Relaxed structures: Fm-3m Ir(110) on P-3m1 La2O3(0001)

5 cells of Ir(110) on 4 of La2O3(0001), with [001] along [11-20]; the film is strained by +2.4% and +0.3% in the plane and −0.6% along its normal. The learned potential PET-MAD placed the film on the substrate, for up to three pairs of terminations. DFT then relaxed up to 6 Å on each side of the interface, with the rest of the substrate held and the rest of the film rigid, and the same atoms of each slab alone.

The strained slab of Fm-3m Ir(110) alone (Ir45), relaxed in r2SCAN+rVV10:
45
Lattice="3.9241 0 0 0 13.5935 0 0 0 24" pbc="T T F"
Ir 1.188 0.472 6.767
Ir 1.188 3.191 6.767
Ir 1.188 5.909 6.767
Ir 1.188 8.628 6.767
Ir 1.188 11.347 6.767
Ir 3.15 1.832 7.933
Ir 3.15 4.55 7.933
Ir 3.15 7.269 7.933
Ir 3.15 9.988 7.933
Ir 3.15 12.707 7.933
Ir 1.188 0.472 9.336
Ir 1.188 3.191 9.336
Ir 1.188 5.91 9.336
Ir 1.188 8.629 9.336
Ir 1.188 11.347 9.336
Ir 3.15 1.831 10.669
Ir 3.15 4.55 10.669
Ir 3.15 7.269 10.669
Ir 3.15 9.988 10.669
Ir 3.15 12.706 10.669
Ir 1.188 0.472 12.006
Ir 1.188 3.191 12.006
Ir 1.188 5.91 12.006
Ir 1.188 8.628 12.006
Ir 1.188 11.347 12.006
Ir 3.151 1.832 13.321
Ir 3.151 4.551 13.321
Ir 3.151 7.269 13.321
Ir 3.151 9.988 13.321
Ir 3.151 12.707 13.321
Ir 1.19 0.472 14.688
Ir 1.19 3.19 14.688
Ir 1.19 5.909 14.688
Ir 1.19 8.628 14.688
Ir 1.19 11.346 14.688
Ir 3.154 1.832 16.091
Ir 3.154 4.551 16.091
Ir 3.154 7.269 16.091
Ir 3.154 9.988 16.091
Ir 3.154 12.707 16.091
Ir 1.193 0.474 17.253
Ir 1.193 3.193 17.253
Ir 1.193 5.912 17.253
Ir 1.193 8.63 17.253
Ir 1.193 11.349 17.253
